Relaxed point defects in La3BiO6 (R-3)

Each is one defect in a periodic cell, named by the atoms that it adds and removes. Nearby atoms may have rearranged, and its site needn't be the most stable one. Unless it was free, the lattice is the bulk crystal's, which may come from another functional.

One O vacancy (Bi6La18O35, charge +2), loosely relaxed in r2SCAN:
59
Lattice="5.1267 -8.8797 0 -5.1267 -8.8797 0 0 0 -11.9502" pbc="T T T"
O -1.287 -13.521 -11.092
O 2.017 -12.13 -11.085
O -0.825 -9.909 -11.088
O 0.601 -1.492 -10.774
La 0.946 -8.263 -10.462
La 1.53 -3.907 -10.489
O 3.356 -8.621 -10.439
O -4.032 -7.476 -10.442
La -2.496 -5.587 -10.42
Bi 0.002 -11.855 -9.952
La 3.539 -10.879 -9.493
La -2.608 -9.22 -9.481
O -1.114 -7.357 -9.46
O 1.778 -6.147 -9.546
O -0.675 -4.209 -9.542
La -0.987 -15.381 -9.416
O -2.288 -11.565 -8.865
O 1.309 -10.15 -8.855
O 0.843 -13.822 -8.827
Bi 0.037 -5.905 -7.915
O -0.843 -15.803 -7.09
O 3.874 -10.57 -7.146
O -3.047 -9.159 -7.121
La 0.981 -14.23 -6.494
La -2.57 -11.532 -6.507
La 1.583 -9.826 -6.507
O 0.694 -7.589 -6.448
O -1.767 -5.685 -6.44
O 1.113 -4.545 -6.328
Bi 0.013 -0.051 -5.983
O -1.091 -13.256 -5.565
O 1.756 -12.09 -5.483
O -0.659 -10.238 -5.493
La -1.555 -7.966 -5.527
La -0.975 -3.572 -5.455
La 2.593 -6.301 -5.417
O 2.985 -8.702 -4.822
O -3.812 -7.196 -4.82
O 0.802 -1.943 -4.829
Bi -0.008 -11.861 -4.077
O -1.291 -7.635 -3.165
O -0.885 -3.913 -3.103
O 2.585 -6.311 -2.996
La -3.402 -6.875 -2.551
La 2.501 -8.661 -2.523
La 0.895 -2.295 -2.471
O -1.855 -11.554 -2.391
O 1.049 -10.44 -2.445
O 0.71 -13.63 -2.273
Bi 0.041 -5.897 -2.001
La -1.552 -13.663 -1.486
La 2.501 -12.204 -1.466
O 3.983 -10.231 -1.478
La -1.005 -9.494 -1.46
O -3.424 -9.048 -1.521
O 0.784 -7.843 -0.873
O -1.879 -5.68 -0.859
O 1.237 -4.257 -0.898
Bi -0.066 -17.613 0.001

One O vacancy (Bi6La18O35, charge +1, atomic moments summing to 0.5 μB), loosely relaxed in r2SCAN:
59
Lattice="5.1267 -8.8797 0 -5.1267 -8.8797 0 0 0 -11.9502" pbc="T T T"
O -1.29 -13.517 -11.092
O 2.072 -12.117 -11.108
O -0.834 -9.904 -11.108
La 0.951 -8.265 -10.459
O 0.654 -1.631 -10.46
O 3.345 -8.632 -10.433
O -4.018 -7.468 -10.425
La -2.501 -5.585 -10.445
La 1.536 -3.901 -10.449
Bi 0.004 -11.847 -9.963
La 3.571 -10.886 -9.474
La -2.614 -9.237 -9.469
O -1.111 -7.346 -9.471
O 1.783 -6.169 -9.518
O -0.685 -4.249 -9.501
La -0.981 -15.399 -9.448
O 0.842 -13.813 -8.843
O -2.155 -11.592 -8.826
O 1.288 -10.143 -8.845
Bi 0.023 -5.927 -7.946
O -0.832 -15.815 -7.109
O 3.867 -10.581 -7.116
O -3.039 -9.159 -7.111
La 0.97 -14.22 -6.51
La -2.546 -11.523 -6.491
La 1.575 -9.833 -6.507
O 0.684 -7.601 -6.427
O -1.779 -5.682 -6.441
O 1.112 -4.526 -6.359
Bi 0.005 -0.039 -5.982
O -1.091 -13.262 -5.553
O 1.761 -12.096 -5.489
O -0.661 -10.22 -5.492
La -1.557 -7.958 -5.516
La 2.572 -6.292 -5.45
La -0.971 -3.575 -5.458
O 2.997 -8.673 -4.83
O -3.829 -7.184 -4.832
O 0.81 -1.946 -4.827
Bi -0.005 -11.863 -4.037
O -1.274 -7.611 -3.168
O 2.418 -6.245 -3.055
O -0.865 -3.931 -3.112
O 1.058 -10.421 -2.455
La 2.514 -8.609 -2.521
La -3.439 -6.855 -2.55
La 0.911 -2.299 -2.483
O -1.838 -11.58 -2.41
O 0.679 -13.578 -2.335
Bi 0.026 -5.891 -1.993
O 3.961 -10.238 -1.561
O -3.382 -9.042 -1.601
La -1.572 -13.725 -1.48
La 2.499 -12.181 -1.485
La -1.005 -9.49 -1.485
O 0.777 -7.851 -0.871
O -1.94 -5.669 -0.876
O 1.239 -4.233 -0.87
Bi -0.051 -17.632 -0.026

One La vacancy (Bi6La17O36, charge -3), loosely relaxed in r2SCAN:
59
Lattice="5.1267 -8.8797 0 -5.1267 -8.8797 0 0 0 -11.9502" pbc="T T T"
Bi 5.107 -8.847 -11.861
O -1.238 -13.084 -11.34
O 2.013 -12.118 -11.16
O -0.814 -9.797 -11.057
O 3.18 -9.022 -10.793
O -3.795 -7.585 -10.596
La 1.052 -8.241 -10.439
La -2.615 -5.602 -10.446
La 1.644 -3.931 -10.449
O 0.66 -1.676 -10.407
Bi 0.005 -11.869 -9.95
O 1.579 -6.114 -9.595
O -0.715 -4.266 -9.563
La 3.522 -10.938 -9.467
La -2.588 -9.23 -9.435
O -1.162 -7.327 -9.378
O 1.107 -13.527 -8.754
O -2.143 -11.582 -8.773
O 1.342 -10.033 -8.768
Bi -0.02 -5.896 -8.05
O 3.863 -10.573 -7.098
O -3.063 -9.102 -7.061
O -0.792 -15.871 -6.826
La 0.917 -14.229 -6.579
La 1.595 -9.812 -6.471
La -2.558 -11.481 -6.449
O 0.684 -7.584 -6.448
O 1.121 -4.48 -6.426
O -1.842 -5.682 -6.341
Bi -0.02 -17.704 -5.896
O -1.103 -13.229 -5.527
O 1.775 -12.093 -5.529
O -0.666 -10.164 -5.54
La -1.556 -7.912 -5.475
La 2.515 -6.272 -5.503
La -0.969 -3.582 -5.486
O 2.966 -8.648 -4.755
O 0.873 -2.072 -4.786
O -3.817 -7.253 -4.743
Bi 0.017 -11.836 -4.021
O 2.09 -6.17 -3.154
O -0.858 -4.001 -3.159
O -1.252 -7.641 -3.129
O 0.698 -13.51 -2.489
O -1.777 -11.594 -2.492
La 0.956 -2.362 -2.484
O 1.093 -10.414 -2.409
La 2.604 -8.532 -2.425
La -3.55 -6.896 -2.446
Bi 0.004 -5.923 -1.998
O 4.027 -10.323 -1.657
O -0.674 -16.063 -1.556
O -3.313 -9.164 -1.593
La -1.543 -13.823 -1.529
La 2.523 -12.173 -1.508
La -0.968 -9.508 -1.447
O 0.797 -7.837 -0.862
O -2.09 -5.645 -0.865
O 1.258 -4.256 -0.866

One La vacancy (Bi6La17O36, charge -2, atomic moments summing to 0.9 μB), loosely relaxed in r2SCAN:
59
Lattice="5.1267 -8.8797 0 -5.1267 -8.8797 0 0 0 -11.9502" pbc="T T T"
Bi -0.011 -17.736 -11.902
O -1.249 -13.086 -11.318
O 2.058 -12.13 -11.129
O -0.819 -9.744 -11.041
O 3.166 -9.028 -10.82
O -3.729 -7.594 -10.655
La 1.058 -8.251 -10.429
La -2.615 -5.602 -10.432
La 1.65 -3.937 -10.418
O 0.663 -1.707 -10.397
Bi 0.013 -11.882 -9.949
La 3.534 -10.905 -9.455
O 1.554 -6.119 -9.485
La -2.603 -9.23 -9.443
O -0.72 -4.286 -9.4
O -1.175 -7.299 -9.267
O 1.038 -13.558 -8.786
O -2.13 -11.576 -8.788
O 1.371 -10.018 -8.763
Bi -0.033 -5.906 -7.998
O 3.885 -10.506 -7.061
O -3.12 -9.122 -7.04
O -0.777 -15.908 -6.811
La 0.901 -14.228 -6.602
O 1.069 -4.527 -6.554
La -2.542 -11.494 -6.472
La 1.584 -9.816 -6.474
O 0.649 -7.536 -6.521
O -1.773 -5.685 -6.497
Bi -0.007 -17.71 -5.859
O 1.774 -12.111 -5.564
O -0.683 -10.155 -5.556
O -1.115 -13.244 -5.541
La -1.575 -7.926 -5.47
La 2.526 -6.28 -5.498
La -0.981 -3.564 -5.499
O 2.882 -8.62 -4.768
O -3.758 -7.154 -4.772
O 0.898 -2.169 -4.819
Bi 0.018 -11.837 -4.007
O 2.117 -6.158 -3.161
O -0.879 -3.987 -3.184
O -1.252 -7.657 -3.14
O 0.698 -13.497 -2.48
O -1.766 -11.604 -2.488
La 0.96 -2.392 -2.499
O 1.085 -10.414 -2.406
La 2.59 -8.52 -2.422
La -3.521 -6.878 -2.443
Bi 0.006 -5.916 -1.993
O 4.041 -10.31 -1.662
O -3.334 -9.174 -1.617
O -0.654 -16.074 -1.545
La -1.542 -13.835 -1.519
La 2.534 -12.164 -1.498
La -0.98 -9.495 -1.44
O 0.791 -7.813 -0.853
O -2.056 -5.63 -0.855
O 1.246 -4.273 -0.839

One Bi vacancy (Bi5La18O36, charge -3), loosely relaxed in r2SCAN:
59
Lattice="5.1267 -8.8797 0 -5.1267 -8.8797 0 0 0 -11.9502" pbc="T T T"
O -1.289 -13.631 -11.14
O 2.19 -12.058 -11.139
O -0.903 -9.831 -11.138
La 0.943 -8.303 -10.431
La -2.534 -5.541 -10.429
La 1.597 -3.91 -10.425
O 3.21 -8.627 -10.192
O -3.943 -7.346 -10.177
O 0.74 -1.785 -10.185
Bi 0.002 -11.839 -9.948
La -0.939 -15.519 -9.561
La 3.655 -10.816 -9.563
La -2.709 -9.197 -9.556
O -1.084 -7.314 -9.478
O 1.755 -6.162 -9.468
O -0.661 -4.285 -9.485
O 0.812 -13.646 -8.782
O -1.967 -11.633 -8.778
O 1.165 -10.237 -8.783
Bi 0 -5.92 -8.007
O -0.817 -15.817 -7.129
O 3.852 -10.559 -7.13
O -3.032 -9.143 -7.125
La 0.938 -14.19 -6.481
La -2.511 -11.475 -6.478
La 1.57 -9.851 -6.481
O 0.686 -7.613 -6.428
O -1.815 -5.669 -6.426
O 1.124 -4.477 -6.42
Bi -0.001 -0.001 -5.974
O -1.125 -13.283 -5.53
O 1.814 -12.091 -5.526
O -0.687 -10.147 -5.525
La -1.57 -7.909 -5.473
La 2.51 -6.286 -5.477
La -0.94 -3.568 -5.473
O 3.03 -8.618 -4.828
O -3.85 -7.197 -4.823
O 0.818 -1.947 -4.822
Bi 0 -11.839 -3.945
O -1.165 -7.525 -3.169
O 1.969 -6.128 -3.174
O -0.814 -4.115 -3.171
O 0.661 -13.475 -2.469
O -1.758 -11.597 -2.487
O 1.081 -10.445 -2.474
La 2.711 -8.567 -2.397
La -3.656 -6.945 -2.39
La 0.936 -2.24 -2.388
Bi -0.002 -5.921 -2.005
O -0.741 -15.974 -1.767
O 3.943 -10.414 -1.77
O -3.211 -9.133 -1.759
La -1.595 -13.846 -1.525
La 2.532 -12.213 -1.523
La -0.945 -9.46 -1.518
O 0.903 -7.929 -0.815
O -2.192 -5.699 -0.815
O 1.289 -4.129 -0.812

One interstitial O atom (Bi6La18O37, charge -2), loosely relaxed in r2SCAN:
61
Lattice="5.1267 -8.8797 0 -5.1267 -8.8797 0 0 0 -11.9502" pbc="T T T"
O -1.197 -13.419 -11.094
O 1.961 -12.089 -11.096
O -0.769 -10.016 -11.089
O 3.257 -8.657 -10.686
O -3.995 -7.376 -10.688
O 0.741 -1.732 -10.692
La 0.933 -8.306 -10.433
La -2.531 -5.533 -10.434
La 1.604 -3.921 -10.433
Bi 0.002 -11.841 -9.93
O -1.18 -7.355 -9.497
O 1.833 -6.228 -9.495
O -0.649 -4.183 -9.503
La -0.882 -15.625 -9.398
La 3.72 -10.715 -9.398
La -2.833 -9.184 -9.397
O 0.851 -13.959 -8.788
O -2.262 -11.514 -8.786
O 1.413 -10.05 -8.789
O 0.001 -0.003 -8.546
Bi 0 -5.92 -7.987
O -0.887 -15.7 -6.985
O 3.789 -10.68 -6.984
O -2.899 -9.139 -6.982
O 0.655 -7.575 -6.461
O -1.76 -5.66 -6.46
O 1.108 -4.527 -6.455
La 0.971 -14.184 -6.428
La -2.515 -11.505 -6.426
La 1.55 -9.829 -6.428
Bi -0.001 -0.002 -6.341
O -1.116 -13.236 -5.452
O 1.77 -12.112 -5.45
O -0.648 -10.177 -5.45
La -1.549 -7.908 -5.441
La 2.5 -6.267 -5.443
La -0.949 -3.586 -5.442
O 2.86 -8.603 -4.827
O -3.751 -7.057 -4.825
O 0.893 -2.1 -4.827
Bi 0.003 -11.841 -3.958
O -1.243 -7.62 -3.1
O 2.09 -6.15 -3.102
O -0.846 -3.997 -3.102
La 2.57 -8.524 -2.518
La -3.538 -6.846 -2.514
La 0.971 -2.392 -2.518
O 0.7 -13.496 -2.395
O -1.783 -11.617 -2.404
O 1.085 -10.407 -2.394
Bi 0.002 -5.921 -1.94
O -0.673 -16.082 -1.657
O 4.01 -10.303 -1.658
O -3.333 -9.139 -1.644
La -1.533 -13.858 -1.456
La 2.516 -12.158 -1.459
La -0.979 -9.505 -1.451
O 0.775 -7.87 -0.83
O -2.073 -5.614 -0.831
O 1.305 -4.278 -0.833
Bi -0.001 -0.002 -0.128

One interstitial O atom (Bi6La18O37, charge -1, atomic moments summing to 0.9 μB), loosely relaxed in r2SCAN:
61
Lattice="5.1267 -8.8797 0 -5.1267 -8.8797 0 0 0 -11.9502" pbc="T T T"
O -1.193 -13.382 -11.077
O 1.937 -12.105 -11.074
O -0.736 -10.037 -11.073
O 3.299 -8.654 -10.804
O -4.018 -7.414 -10.797
O 0.715 -1.697 -10.803
La 0.93 -8.281 -10.438
La -2.507 -5.544 -10.437
La 1.585 -3.935 -10.439
Bi 0.003 -11.84 -9.921
O -1.189 -7.374 -9.518
O 1.847 -6.226 -9.51
O -0.656 -4.17 -9.515
La -0.883 -15.616 -9.396
La 3.709 -10.721 -9.4
La -2.826 -9.187 -9.4
O 0.874 -14.041 -8.812
O -2.339 -11.496 -8.813
O 1.47 -9.986 -8.811
O 0 -0.002 -8.578
Bi 0.002 -5.92 -7.952
O -0.889 -15.703 -6.99
O 3.791 -10.682 -6.992
O -2.9 -9.137 -6.991
O 0.65 -7.562 -6.454
O -1.748 -5.662 -6.455
O 1.099 -4.537 -6.457
La 0.979 -14.189 -6.435
La -2.522 -11.51 -6.434
La 1.551 -9.819 -6.435
Bi 0.001 -0.002 -6.362
O -1.109 -13.232 -5.451
O 1.762 -12.107 -5.453
O -0.648 -10.187 -5.456
La -1.557 -7.921 -5.431
La 2.512 -6.268 -5.433
La -0.956 -3.574 -5.433
O 2.854 -8.608 -4.816
O -3.754 -7.05 -4.817
O 0.902 -2.106 -4.818
Bi 0.003 -11.841 -3.974
O -1.289 -7.669 -3.079
O 2.157 -6.165 -3.079
O -0.867 -3.929 -3.079
La 2.552 -8.52 -2.509
La -3.524 -6.833 -2.509
La 0.976 -2.41 -2.511
O 0.701 -13.504 -2.375
O -1.79 -11.614 -2.381
O 1.092 -10.401 -2.366
Bi 0.002 -5.921 -1.955
O -0.65 -16.134 -1.567
O 4.046 -10.258 -1.566
O -3.388 -9.129 -1.556
La -1.524 -13.853 -1.44
La 2.507 -12.153 -1.442
La -0.981 -9.517 -1.436
O 0.741 -7.84 -0.839
O -2.035 -5.6 -0.838
O 1.296 -4.319 -0.84
Bi -0.001 -0.001 -0.132

One interstitial La atom (Bi6La19O36, charge +3), loosely relaxed in r2SCAN:
61
Lattice="5.1267 -8.8797 0 -5.1267 -8.8797 0 0 0 -11.9502" pbc="T T T"
O -1.376 -13.444 -11.225
O 2.073 -12.233 -11.219
O -0.694 -9.848 -11.223
La 1.065 -8.211 -10.503
La -2.517 -5.699 -10.5
La 1.451 -3.852 -10.506
Bi 0.004 -11.842 -10.074
O 3.412 -8.562 -10.131
O -3.993 -7.549 -10.112
O 0.586 -1.641 -10.138
La -1.066 -15.057 -9.622
La 3.323 -11.148 -9.625
La -2.251 -9.315 -9.621
O -0.986 -7.378 -9.553
O 1.755 -6.044 -9.552
O -0.768 -4.337 -9.553
O 0.824 -13.688 -8.877
O -2.017 -11.634 -8.878
O 1.19 -10.208 -8.878
La -5.124 -8.874 -8.367
Bi 0.001 -5.919 -7.958
O -0.794 -15.829 -7.223
O 3.859 -10.533 -7.227
O -3.058 -9.159 -7.229
La 0.968 -14.177 -6.535
La -2.511 -11.508 -6.536
La 1.548 -9.835 -6.536
O 0.702 -7.586 -6.433
O -1.793 -5.695 -6.433
O 1.095 -4.485 -6.425
O -1.097 -13.268 -5.598
O 1.788 -12.076 -5.593
O -0.684 -10.178 -5.607
La -1.53 -7.946 -5.489
La 2.523 -6.238 -5.488
La -0.989 -3.583 -5.488
Bi 0 -0.004 -5.393
O 3.051 -8.638 -4.726
O -3.87 -7.208 -4.73
O 0.826 -1.925 -4.729
Bi 0.002 -11.839 -4.028
O -1.288 -7.625 -3.162
O 2.117 -6.188 -3.163
O -0.833 -3.953 -3.161
O 0.673 -13.519 -2.498
O -1.793 -11.583 -2.496
O 1.12 -10.418 -2.489
La 2.572 -8.518 -2.409
La -3.532 -6.85 -2.413
La 0.963 -2.395 -2.413
Bi 0 -5.923 -2.044
La -1.577 -13.833 -1.587
La 2.512 -12.21 -1.584
La -0.935 -9.482 -1.582
O -0.658 -16.102 -1.402
O 4.022 -10.284 -1.383
O -3.356 -9.142 -1.389
O 0.851 -7.829 -0.873
O -2.081 -5.699 -0.873
O 1.233 -4.231 -0.878
Bi 0 0.001 -0.001

One interstitial La atom (Bi6La19O36, charge +2, atomic moments summing to 0.8 μB), loosely relaxed in r2SCAN:
61
Lattice="5.1267 -8.8797 0 -5.1267 -8.8797 0 0 0 -11.9502" pbc="T T T"
Bi -5.124 -8.876 -11.883
O -1.377 -13.444 -11.247
O 2.07 -12.234 -11.24
O -0.694 -9.847 -11.242
La 1.064 -8.227 -10.511
La -2.533 -5.691 -10.507
La 1.467 -3.847 -10.515
Bi 0.003 -11.843 -10.09
O 3.427 -8.584 -10.066
O 0.598 -1.619 -10.079
O -4.018 -7.555 -10.035
La -1.052 -15.094 -9.631
La 3.348 -11.116 -9.638
La -2.29 -9.312 -9.626
O -0.993 -7.371 -9.62
O 1.751 -6.055 -9.613
O -0.758 -4.337 -9.624
O 0.835 -13.678 -8.901
O -2.015 -11.65 -8.899
O 1.177 -10.202 -8.904
La -5.12 -8.874 -8.065
Bi -0.001 -5.918 -8.012
O -0.852 -15.737 -7.258
O 3.806 -10.629 -7.264
O -2.949 -9.159 -7.256
La 0.966 -14.15 -6.548
La -2.486 -11.521 -6.545
La 1.528 -9.849 -6.549
O 0.674 -7.586 -6.504
O -1.782 -5.668 -6.501
O 1.111 -4.509 -6.494
O -1.098 -13.266 -5.558
O 1.786 -12.079 -5.56
O -0.679 -10.177 -5.568
La -1.534 -7.926 -5.533
La 2.506 -6.254 -5.532
La -0.968 -3.588 -5.533
Bi 0.001 -0.002 -4.883
O 2.877 -8.642 -4.815
O -3.788 -7.055 -4.82
O 0.915 -2.072 -4.815
Bi 0.004 -11.839 -4.026
O -1.302 -7.627 -3.181
O 2.121 -6.198 -3.182
O -0.826 -3.939 -3.18
O 0.669 -13.53 -2.479
O -1.8 -11.569 -2.48
O 1.136 -10.416 -2.47
La 2.585 -8.523 -2.428
La -3.543 -6.858 -2.43
La 0.962 -2.381 -2.428
Bi 0.001 -5.923 -2.059
La -1.586 -13.835 -1.594
La 2.521 -12.215 -1.586
La -0.935 -9.474 -1.584
O -0.67 -16.091 -1.359
O 4.02 -10.295 -1.332
O -3.343 -9.135 -1.345
O 0.87 -7.82 -0.893
O -2.085 -5.718 -0.891
O 1.217 -4.221 -0.897

One interstitial Bi atom (Bi7La18O36, charge +5), loosely relaxed in r2SCAN:
61
Lattice="5.1267 -8.8797 0 -5.1267 -8.8797 0 0 0 -11.9502" pbc="T T T"
O -1.365 -13.448 -11.244
O 2.083 -12.211 -11.233
O -0.713 -9.845 -11.242
La 1.086 -8.232 -10.517
La -2.544 -5.693 -10.51
La 1.464 -3.823 -10.517
Bi 0.006 -11.836 -10.109
O 3.464 -8.562 -9.995
O 0.574 -1.592 -10
O -4.016 -7.577 -9.949
O -0.955 -7.352 -9.585
O 1.722 -6.027 -9.583
O -0.765 -4.371 -9.575
La -1.096 -14.987 -9.507
La 3.288 -11.2 -9.5
La -2.177 -9.318 -9.497
O 0.876 -13.642 -8.863
O -2.007 -11.698 -8.863
O 1.131 -10.173 -8.866
Bi -5.12 -8.867 -8.534
Bi 0.002 -5.92 -8.018
O -0.85 -15.668 -7.199
O 3.725 -10.691 -7.177
O -2.878 -9.19 -7.185
La 0.969 -14.201 -6.532
La -2.526 -11.502 -6.529
La 1.561 -9.829 -6.525
O 0.696 -7.618 -6.42
O -1.815 -5.678 -6.422
O 1.128 -4.475 -6.406
Bi 0 -0.011 -5.56
La -1.518 -7.917 -5.479
La 2.486 -6.247 -5.477
La -0.968 -3.617 -5.477
O -1.035 -13.18 -5.339
O 1.679 -12.079 -5.324
O -0.635 -10.281 -5.336
O 3.084 -8.613 -4.794
O -3.868 -7.253 -4.799
O 0.786 -1.913 -4.793
Bi 0 -11.845 -4.028
O -1.277 -7.538 -3.123
O 2.035 -6.217 -3.125
O -0.769 -4.005 -3.116
O 0.619 -13.417 -2.708
O -1.679 -11.593 -2.717
O 1.053 -10.519 -2.708
La 2.584 -8.534 -2.487
La -3.558 -6.852 -2.492
La 0.975 -2.375 -2.488
Bi -0.002 -5.921 -2.003
La -1.609 -13.845 -1.571
La 2.536 -12.234 -1.565
La -0.928 -9.449 -1.571
O -0.667 -16.114 -1.427
O 4.029 -10.279 -1.402
O -3.365 -9.135 -1.426
O 0.904 -7.978 -0.914
O -2.242 -5.673 -0.91
O 1.334 -4.111 -0.914
Bi -5.123 -8.879 -0.067

One interstitial Bi atom (Bi7La18O36, charge +3), loosely relaxed in r2SCAN:
61
Lattice="5.1267 -8.8797 0 -5.1267 -8.8797 0 0 0 -11.9502" pbc="T T T"
O 1.85 -12.2 -11.162
O -1.309 -13.533 -11.116
O -0.976 -9.853 -11.111
O 3.232 -8.472 -10.682
La 1.591 -4.014 -10.617
La 0.802 -8.14 -10.534
La -2.612 -5.568 -10.39
O -4.041 -7.412 -10.326
O 0.544 -1.647 -9.997
Bi -0.187 -11.886 -9.929
La 3.112 -10.684 -9.945
O 1.724 -6.108 -9.565
La -1.016 -15.437 -9.428
La -2.553 -9.161 -9.405
O -1.168 -7.249 -9.447
O -0.718 -3.991 -9.276
O 1.131 -10.014 -8.928
O 0.712 -13.746 -8.81
O -2.246 -11.688 -8.738
Bi 0.387 -2.553 -8.066
Bi 0.018 -6.001 -7.836
O 3.733 -10.377 -7.565
O -0.788 -15.867 -7.065
O -3.018 -9.25 -7.066
La 0.99 -14.196 -6.506
La 1.588 -9.832 -6.55
O 0.685 -7.611 -6.442
O -1.753 -5.758 -6.361
O 1.135 -4.599 -6.316
La -2.329 -11.569 -6.201
Bi 0.011 -17.663 -5.893
O 1.878 -12.09 -5.628
O -0.572 -10.183 -5.468
O -1 -13.356 -5.397
La -1.542 -8.001 -5.44
La 2.571 -6.324 -5.4
La -0.986 -3.71 -5.283
O 3.047 -8.69 -4.812
O -3.879 -7.265 -4.829
O 0.826 -2.098 -4.849
Bi 0.148 -11.872 -3.93
O -1.255 -7.62 -3.132
O 2.172 -6.279 -3.078
O -0.87 -3.998 -3.075
O -1.753 -11.656 -2.587
O 0.722 -13.575 -2.457
La -3.5 -6.898 -2.481
La 0.971 -2.391 -2.506
O 1.142 -10.467 -2.365
La 2.61 -8.61 -2.436
Bi 0.002 -6.017 -1.984
La -1.52 -13.903 -1.56
O -3.351 -9.174 -1.611
O -0.593 -16.187 -1.458
La 2.529 -12.266 -1.475
La -0.983 -9.563 -1.508
O 4.027 -10.359 -1.333
O 0.757 -7.897 -0.906
O 1.337 -4.241 -0.909
O -2.035 -5.723 -0.765
Bi -5.065 -8.845 -0.038

One interstitial Bi atom (Bi7La18O36, charge +2, atomic moments summing to 0.8 μB), loosely relaxed in r2SCAN:
61
Lattice="5.1267 -8.8797 0 -5.1267 -8.8797 0 0 0 -11.9502" pbc="T T T"
Bi -5.098 -8.872 -11.912
O 1.739 -12.186 -11.223
O -1.365 -13.557 -11.111
O -0.986 -9.831 -11.074
La 1.471 -4.032 -10.662
O 3.232 -8.557 -10.593
La 0.824 -8.207 -10.487
La -2.643 -5.611 -10.494
O -4.087 -7.493 -10.277
O 0.562 -1.715 -10.03
Bi -0.21 -11.891 -9.949
La 3.147 -10.861 -9.889
O -0.862 -4.201 -9.891
O 1.689 -6.134 -9.524
La -1.039 -15.426 -9.436
O -1.153 -7.264 -9.384
La -2.569 -9.172 -9.332
O 1.134 -10.08 -8.909
O 0.72 -13.742 -8.835
O -2.208 -11.617 -8.627
Bi 0.521 -2.674 -8.041
Bi -0.011 -5.903 -7.937
O 3.639 -10.824 -7.489
O -0.788 -15.816 -7.107
O -2.808 -9.084 -6.972
La 1.626 -9.83 -6.561
O 0.737 -7.525 -6.58
La 0.992 -14.175 -6.526
O -1.757 -5.666 -6.332
O 1.176 -4.485 -6.198
La -2.287 -11.441 -6.104
Bi -5.04 -8.798 -5.945
O 1.827 -12.077 -5.509
O -0.983 -13.318 -5.441
O -0.47 -10.098 -5.411
La -1.459 -7.895 -5.446
La 2.594 -6.273 -5.447
La -0.998 -3.623 -5.305
O 3.123 -8.69 -4.848
O -3.915 -7.282 -4.843
O 0.834 -1.909 -4.779
Bi 0.156 -11.857 -3.909
O -1.285 -7.651 -3.107
O 2.203 -6.289 -3.103
O -0.856 -3.964 -3.083
O -1.785 -11.626 -2.514
La 2.634 -8.599 -2.456
La -3.549 -6.935 -2.484
La 0.959 -2.355 -2.467
O 0.714 -13.581 -2.45
O 1.156 -10.453 -2.376
Bi -0.009 -6.024 -2.018
La -1.535 -13.885 -1.549
La 2.535 -12.262 -1.489
La -0.993 -9.548 -1.477
O -3.351 -9.158 -1.548
O -0.624 -16.18 -1.387
O 4.011 -10.358 -1.35
O 0.772 -7.874 -0.88
O -2.055 -5.754 -0.868
O 1.294 -4.276 -0.944

O in place of one La atom (Bi6La17O37, charge +1), loosely relaxed in r2SCAN:
60
Lattice="5.1267 -8.8797 0 -5.1267 -8.8797 0 0 0 -11.9502" pbc="T T T"
O -1.221 -13.075 -11.335
O 2.115 -12.141 -11.116
O -0.761 -9.653 -11.006
O 3.378 -8.918 -10.936
O -3.85 -7.687 -10.835
O 0.67 -1.646 -10.684
La 1.13 -8.231 -10.461
La -2.644 -5.615 -10.488
La 1.696 -3.975 -10.478
Bi 0.071 -11.893 -9.976
La 3.585 -10.931 -9.488
La -2.569 -9.253 -9.496
O 1.394 -6.111 -9.459
O -0.72 -4.32 -9.311
O -1.222 -7.247 -9.223
O -2.197 -11.545 -8.87
O 1.526 -9.983 -8.876
O 1.122 -13.516 -8.844
Bi -0.095 -5.905 -8.005
O -1.368 -14.778 -7.597
O 3.924 -10.568 -7.087
O -3.168 -9.237 -7.099
O -0.84 -15.964 -6.846
La 0.818 -14.202 -6.666
O 0.594 -7.473 -6.7
O 0.949 -4.59 -6.656
La -2.496 -11.602 -6.555
O -1.725 -5.725 -6.631
La 1.579 -9.827 -6.545
Bi 0.102 -0.188 -5.904
O 1.741 -12.148 -5.673
O -0.699 -10.211 -5.719
La -1.592 -8.002 -5.51
La 2.494 -6.307 -5.498
La -1.053 -3.589 -5.521
O -1.139 -13.219 -5.27
O 0.875 -2.059 -4.895
O 2.731 -8.661 -4.793
O -3.72 -7.231 -4.838
Bi 0.034 -11.823 -4.024
O -0.868 -3.844 -3.19
O -1.297 -7.776 -3.144
O 2.174 -6.197 -3.102
O 0.723 -13.509 -2.542
O -1.745 -11.584 -2.489
La 2.569 -8.528 -2.452
La -3.478 -6.875 -2.522
La 1.005 -2.445 -2.517
O 1.156 -10.387 -2.193
Bi 0.048 -5.943 -2.002
La -1.486 -13.836 -1.546
La 2.552 -12.18 -1.485
O 4.192 -10.237 -1.476
O -0.567 -16.201 -1.4
La -0.926 -9.509 -1.395
O -3.433 -9.185 -1.412
O 0.797 -7.738 -0.857
O -2.052 -5.646 -0.886
O 1.276 -4.328 -0.886
Bi -5.094 -8.903 -0.058
